Relaxed structures: R-3m YOF(0001) on Fm-3m GeTe(111)

8 cells of YOF(0001) on 6 of GeTe(111), with [1-210] along [1-21]; the film is strained by −3.9% and −3.9% in the plane and +4.1% along its normal. The learned potential PET-MAD placed the film on the substrate, for up to three pairs of terminations. DFT then relaxed up to 6 Å on each side of the interface, with the rest of the substrate held and the rest of the film rigid, and the same atoms of each slab alone.

The strained slab of R-3m YOF(0001) alone (48 F, 48 O and 48 Y atoms), relaxed in r2SCAN+rVV10:
144
Lattice="0 7.2808 0 -12.6107 0 0 0 0 32" pbc="T T F"
F -12.504 1.323 6.857
F -6.199 1.324 6.857
F -9.351 3.144 6.857
F -3.046 3.144 6.858
F -12.504 4.964 6.858
F -6.198 4.964 6.857
F -9.352 6.784 6.857
F -3.046 6.784 6.857
Y -10.403 1.323 7.998
Y -4.097 1.323 7.998
Y -7.25 3.143 7.998
Y -0.944 3.143 7.998
Y -10.402 4.964 7.998
Y -4.097 4.964 7.998
Y -7.25 6.784 7.998
Y -0.945 6.784 7.998
O -8.301 1.323 8.622
O -1.995 1.324 8.622
O -11.453 3.144 8.623
O -5.148 3.144 8.622
O -8.3 4.964 8.622
O -1.995 4.964 8.623
O -11.453 6.784 8.623
O -5.148 6.784 8.622
O -10.403 1.324 10.313
O -4.097 1.324 10.312
O -7.25 3.144 10.312
O -0.945 3.144 10.312
O -10.403 4.964 10.312
O -4.098 4.964 10.312
O -7.25 6.784 10.312
O -0.945 6.784 10.313
Y -8.301 1.324 10.934
Y -1.996 1.324 10.934
Y -11.454 3.144 10.934
Y -5.149 3.144 10.934
Y -8.301 4.964 10.934
Y -1.996 4.964 10.934
Y -11.454 6.784 10.934
Y -5.148 6.784 10.934
F -12.504 1.324 12.043
F -6.199 1.324 12.043
F -9.352 3.144 12.043
F -3.046 3.144 12.043
F -12.504 4.964 12.043
F -6.199 4.964 12.043
F -9.351 6.785 12.043
F -3.046 6.785 12.043
F -8.305 1.321 13.429
F -1.999 1.321 13.429
F -11.457 3.142 13.429
F -5.152 3.142 13.429
F -8.305 4.962 13.429
F -1.999 4.962 13.429
F -11.457 6.782 13.429
F -5.152 6.782 13.429
Y -12.509 1.322 14.538
Y -6.203 1.322 14.538
Y -9.356 3.142 14.538
Y -3.051 3.142 14.538
Y -12.509 4.962 14.538
Y -6.203 4.962 14.538
Y -9.356 6.782 14.538
Y -3.051 6.782 14.538
O -10.408 1.321 15.152
O -4.102 1.321 15.152
O -7.255 3.141 15.152
O -0.95 3.141 15.152
O -10.408 4.962 15.152
O -4.102 4.962 15.152
O -7.255 6.782 15.152
O -0.95 6.782 15.152
O -12.508 1.322 16.876
O -6.203 1.322 16.876
O -9.356 3.142 16.876
O -3.05 3.142 16.876
O -12.508 4.962 16.876
O -6.203 4.962 16.876
O -9.356 6.783 16.876
O -3.05 6.783 16.876
Y -10.406 1.322 17.49
Y -4.101 1.322 17.49
Y -7.254 3.142 17.49
Y -0.949 3.142 17.49
Y -10.406 4.962 17.49
Y -4.101 4.962 17.49
Y -7.254 6.783 17.49
Y -0.949 6.783 17.49
F -8.305 1.321 18.599
F -1.999 1.321 18.599
F -11.457 3.141 18.599
F -5.152 3.141 18.599
F -8.305 4.962 18.599
F -1.999 4.962 18.599
F -11.457 6.782 18.599
F -5.152 6.782 18.599
F -10.406 1.321 19.964
F -4.101 1.321 19.964
F -7.254 3.142 19.964
F -0.948 3.142 19.964
F -10.406 4.962 19.964
F -4.101 4.962 19.964
F -7.254 6.782 19.964
F -0.948 6.782 19.964
Y -8.304 1.322 21.084
Y -1.999 1.322 21.084
Y -11.457 3.142 21.084
Y -5.152 3.142 21.084
Y -8.304 4.962 21.084
Y -1.999 4.962 21.084
Y -11.457 6.782 21.084
Y -5.152 6.782 21.084
O -12.509 1.321 21.701
O -6.203 1.321 21.701
O -9.356 3.141 21.701
O -3.051 3.141 21.701
O -12.509 4.962 21.701
O -6.203 4.962 21.701
O -9.356 6.782 21.701
O -3.051 6.782 21.701
O -8.304 1.32 23.398
O -1.999 1.32 23.398
O -11.457 3.14 23.398
O -5.151 3.14 23.398
O -8.304 4.961 23.398
O -1.999 4.961 23.398
O -11.457 6.781 23.398
O -5.151 6.781 23.398
Y -12.508 1.321 24.025
Y -6.202 1.321 24.025
Y -9.355 3.141 24.025
Y -3.05 3.141 24.025
Y -12.508 4.961 24.025
Y -6.202 4.961 24.025
Y -9.355 6.781 24.025
Y -3.05 6.781 24.025
F -10.406 1.322 25.166
F -4.1 1.322 25.166
F -7.253 3.142 25.166
F -0.948 3.142 25.166
F -10.406 4.962 25.166
F -4.1 4.962 25.166
F -7.253 6.783 25.166
F -0.948 6.783 25.166
